Relaxed crystal structures

FeB2 (Pnma), no spin, relaxed in r2SCAN:
{"group": "Pnma", "cell": {"a": 5.082, "b": 3.047, "c": 5.432}, "sites": [["Fe", "4c", 0.0524, 0.25, 0.1918], ["B", "4c", 0.1968, 0.25, 0.5607], ["B", "4c", 0.2733, 0.25, 0.8838]]}

CoB2 (Pnma), no spin, relaxed in r2SCAN:
{"group": "Pnma", "cell": {"a": 5.952, "b": 2.97, "c": 5.527}, "sites": [["Co", "4c", 0.091, 0.25, 0.1562], ["B", "4c", 0.2548, 0.25, 0.4745], ["B", "4c", 0.215, 0.25, 0.8037]]}
